Relaxed structures: I4/mmm Mn2Au(001) on R-3m NaScO2(10-14)

2 cells of Mn2Au(001) on 1 of NaScO2(10-14), with [010] along [1-210]; the film is strained by −2.1% and −4.6% in the plane and +3.6% along its normal. The learned potential PET-MAD placed the film on the substrate, for up to three pairs of terminations. DFT then relaxed up to 6 Å on each side of the interface, with the rest of the substrate held and the rest of the film rigid, and the same atoms of each slab alone.

The interface (6 Au, 12 Mn, 8 Na, 16 O and 8 Sc atoms), relaxed in r2SCAN+rVV10:
50
Lattice="3.155 0 0 0 6.4756 0 0 0 43.2" pbc="T T F"
Na 1.578 2.211 6.874
O 3.153 4.053 6.911
O 0.001 0.351 7.132
Sc 1.576 5.35 7.105
O 1.577 5.541 9.13
Sc 3.154 0.523 9.224
Na 3.154 3.714 9.261
O 1.578 1.916 9.382
O 0 0.598 11.366
Sc 1.577 2.028 11.495
Na 1.577 5.265 11.495
O 0 3.458 11.623
O 1.577 2.135 13.625
Na 0 0.327 13.754
Sc 0 3.565 13.754
O 1.577 4.995 13.882
O 0 3.672 15.884
Na 1.577 1.864 16.012
Sc 1.577 5.102 16.012
O 0 0.056 16.141
O 1.577 5.209 18.143
Sc 0.001 0.163 18.268
Na 0.001 3.395 18.262
O 1.579 1.584 18.395
O 0.003 0.276 20.38
Sc 1.581 1.702 20.517
Na 1.581 4.929 20.491
O 0.004 3.111 20.646
O 1.583 1.798 22.655
Na 0.006 6.45 22.718
Sc 0.005 3.277 22.774
O 1.583 4.659 22.81
Mn 1.585 1.594 24.775
Mn 1.584 4.885 24.815
Mn 0.007 0.011 26.098
Mn 0.007 3.234 26.081
Au 1.585 1.63 27.605
Au 1.585 4.858 27.601
Mn 0.008 0.005 29.076
Mn 0.008 3.246 29.079
Mn 1.586 1.626 30.437
Mn 1.586 4.863 30.437
Au 0.008 0.007 31.915
Au 0.008 3.244 31.915
Mn 1.586 1.626 33.393
Mn 1.586 4.863 33.393
Mn 0.008 0.007 34.818
Mn 0.008 3.244 34.818
Au 1.586 1.626 36.296
Au 1.586 4.863 36.296

The slab of R-3m NaScO2(10-14) alone (8 Na, 16 O and 8 Sc atoms), relaxed in r2SCAN+rVV10:
32
Lattice="3.155 0 0 0 6.4756 0 0 0 30.24" pbc="T T F"
Na 1.578 2.211 7.111
O 3.153 4.053 7.147
Sc 1.576 5.35 7.341
O 0.001 0.351 7.369
O 1.577 5.541 9.366
Sc 3.154 0.523 9.46
Na 3.154 3.714 9.498
O 1.578 1.916 9.618
O 0 0.598 11.603
Sc 1.577 2.028 11.731
Na 1.577 5.265 11.731
O 0 3.458 11.86
O 1.577 2.135 13.862
Na 0 0.327 13.99
Sc 0 3.565 13.99
O 1.577 4.995 14.119
O 0 3.672 16.12
Na 1.577 1.864 16.249
Sc 1.577 5.102 16.249
O 0 0.056 16.378
O 1.577 5.209 18.379
Sc 3.154 0.162 18.503
Na 0.001 3.389 18.511
O 1.577 1.575 18.647
O 0 0.259 20.633
Na 1.578 4.94 20.745
Sc 1.577 1.65 20.79
O 0 3.112 20.884
O 1.577 1.821 22.884
Sc 3.155 3.296 22.906
O 1.577 4.597 23.107
Na 3.152 6.442 23.135

The strained slab of I4/mmm Mn2Au(001) alone (6 Au and 12 Mn atoms), relaxed in r2SCAN+rVV10:
18
Lattice="3.155 0 0 0 6.4756 0 0 0 25.6" pbc="T T F"
Mn 1.583 1.637 7
Mn 1.583 4.875 7
Mn 0.005 0.019 8.381
Mn 0.005 3.256 8.381
Au 1.583 1.637 9.897
Au 1.583 4.875 9.897
Mn 0.005 0.019 11.388
Mn 0.005 3.256 11.388
Mn 1.583 1.638 12.773
Mn 1.583 4.875 12.773
Au 0.005 0.019 14.251
Au 0.005 3.256 14.251
Mn 1.583 1.638 15.73
Mn 1.583 4.875 15.73
Mn 0.005 0.019 17.154
Mn 0.005 3.256 17.154
Au 1.583 1.638 18.633
Au 1.583 4.875 18.633
